Relaxed structures: CrReO4

The amount of N in CrReO4 was varied, by putting it in place of one O atom in cells of 48, 24 and 12 atoms. In each cell the atoms and the lattice relaxed.

CrReO4 (P-43m), spin-polarized, relaxed in PBEsol (our DFT code):
{"group": "P-43m", "cell": {"a": 4.326}, "sites": [["Cr", "1a", 0, 0, 0], ["O", "4e", 0.2636, 0.2636, 0.7364], ["Re", "1b", 0.5, 0.5, 0.5]]}

CrReO4 (P-43m), spin-polarized, relaxed in PBEsol+U (Quantum ESPRESSO):
{"group": "P-43m", "cell": {"a": 4.475}, "sites": [["Cr", "1a", 0, 0, 0], ["O", "4e", 0.2741, 0.2741, 0.7259], ["Re", "1b", 0.5, 0.5, 0.5]]}

N substituting for O in CrReO4 (P-43m), 3.12% N, spin-polarized, relaxed in r2SCAN (our DFT code):
{"group": "R3m", "cell": {"a": 12.357, "c": 15.12}, "sites": [["Cr", "3a", 0, 0, 0.492], ["Cr", "3a", 0, 0, 0.9991], ["Cr", "9b", 0.0002, 0.5001, 0.4997], ["Cr", "9b", 0.0028, 0.5014, 0.0014], ["N", "3a", 0, 0, 0.364], ["O", "3a", 0, 0, 0.8659], ["O", "9b", 0.0004, 0.5002, 0.8671], ["O", "9b", 0.0021, 0.5011, 0.3658], ["O", "9b", 0.0875, 0.1751, 0.5443], ["O", "9b", 0.0885, 0.177, 0.0447], ["O", "9b", 0.1552, 0.0776, 0.7109], ["O", "9b", 0.1579, 0.0789, 0.2125], ["O", "18c", 0.0865, 0.4073, 0.0457], ["O", "18c", 0.0879, 0.4086, 0.5443], ["Re", "3a", 0, 0, 0.2502], ["Re", "3a", 0, 0, 0.7494], ["Re", "9b", 0.0017, 0.5009, 0.7508], ["Re", "9b", 0.0024, 0.5012, 0.2493]]}

N substituting for O in CrReO4 (P-43m), 3.12% N, spin-polarized, relaxed in PBEsol (our DFT code):
{"group": "R3m", "cell": {"a": 12.197, "c": 14.917}, "sites": [["Cr", "3a", 0, 0, 0.4926], ["Cr", "3a", 0, 0, 0.9994], ["Cr", "9b", 0.0001, 0.5, 0.5001], ["Cr", "9b", 0.0021, 0.501, 0.0013], ["N", "3a", 0, 0, 0.3667], ["O", "3a", 0, 0, 0.8684], ["O", "9b", 0.0004, 0.5002, 0.8695], ["O", "9b", 0.0016, 0.5008, 0.3685], ["O", "9b", 0.086, 0.172, 0.5432], ["O", "9b", 0.0871, 0.1742, 0.044], ["O", "9b", 0.1581, 0.0791, 0.7101], ["O", "9b", 0.1606, 0.0803, 0.2112], ["O", "18c", 0.0849, 0.4088, 0.0445], ["O", "18c", 0.0872, 0.411, 0.5436], ["Re", "3a", 0, 0, 0.25], ["Re", "3a", 0, 0, 0.7496], ["Re", "9b", 0.0013, 0.5007, 0.7508], ["Re", "9b", 0.0026, 0.5013, 0.2495]]}

N substituting for O in CrReO4 (P-43m), 6.25% N, spin-polarized, relaxed in r2SCAN (our DFT code):
{"group": "R3m", "cell": {"a": 12.338, "c": 7.534}, "sites": [["Cr", "3a", 0, 0, 0.0165], ["Cr", "9b", 0.0024, 0.5012, 0.9968], ["N", "3a", 0, 0, 0.2734], ["O", "9b", 0.0023, 0.5012, 0.2663], ["O", "9b", 0.087, 0.174, 0.9117], ["O", "9b", 0.1585, 0.0793, 0.5762], ["O", "18c", 0.0855, 0.4057, 0.9094], ["Re", "3a", 0, 0, 0.5017], ["Re", "9b", 0.0038, 0.5019, 0.4997]]}

N substituting for O in CrReO4 (P-43m), 6.25% N, spin-polarized, relaxed in PBEsol (our DFT code):
{"group": "R3m", "cell": {"a": 12.191, "c": 7.462}, "sites": [["Cr", "3a", 0, 0, 0.0162], ["Cr", "9b", 0.0024, 0.5012, 0.998], ["N", "3a", 0, 0, 0.2694], ["O", "9b", 0.0019, 0.501, 0.262], ["O", "9b", 0.0858, 0.1716, 0.9126], ["O", "9b", 0.1611, 0.0805, 0.5779], ["O", "18c", 0.0843, 0.4074, 0.9104], ["Re", "3a", 0, 0, 0.5021], ["Re", "9b", 0.0035, 0.5018, 0.4993]]}

N substituting for O in CrReO4 (P-43m), 12.5% N, spin-polarized, relaxed in r2SCAN (our DFT code):
12
Lattice="4.3681 0 4.3681 0.042 4.3261 4.3261 0 -4.3681 4.3681" pbc="T T T"
O 1.161 1.125 3.207
O 1.161 -1.161 5.493
O 3.244 1.124 5.492
O 1.22 3.149 5.492
Re 2.232 2.136 6.504
Re 2.175 -2.175 6.561
O 1.22 1.124 7.517
O 3.245 3.149 7.517
O 3.243 -1.161 7.575
Cr 0.09 -0.09 8.646
Cr 4.324 0.044 8.781
N 3.211 1.157 9.894

N substituting for O in CrReO4 (P-43m), 12.5% N, spin-polarized, relaxed in PBEsol (our DFT code):
12
Lattice="4.301 0 4.301 0.0148 4.2862 4.2862 0 -4.301 4.301" pbc="T T T"
O 1.121 1.083 3.18
O 1.121 -1.121 5.384
O 3.193 1.108 5.409
O 1.159 3.142 5.404
Re 2.175 2.126 6.427
Re 2.137 -2.137 6.465
O 1.159 1.103 7.443
O 3.198 3.142 7.443
O 3.218 -1.121 7.481
Cr 0.038 -0.038 8.564
Cr 4.241 0.06 8.662
N 3.157 1.144 9.746

N substituting for O in CrReO4 (P-43m), 12.5% N, spin-polarized, relaxed in PBEsol+U (Quantum ESPRESSO):
12
Lattice="4.48 0 4.48 0.0918 4.3881 4.3881 0 -4.48 4.48" pbc="T T T"
O 1.226 1.181 3.254
O 3.333 1.147 5.627
O 1.314 3.165 5.63
O 1.226 -1.226 5.661
Re 2.325 2.155 6.635
Re 2.237 -2.237 6.723
O 1.314 1.15 7.645
O 3.33 3.165 7.645
O 3.299 -1.226 7.734
Cr 0.165 -0.165 8.795
Cr 4.476 0.004 8.964
N 3.323 1.157 10.117
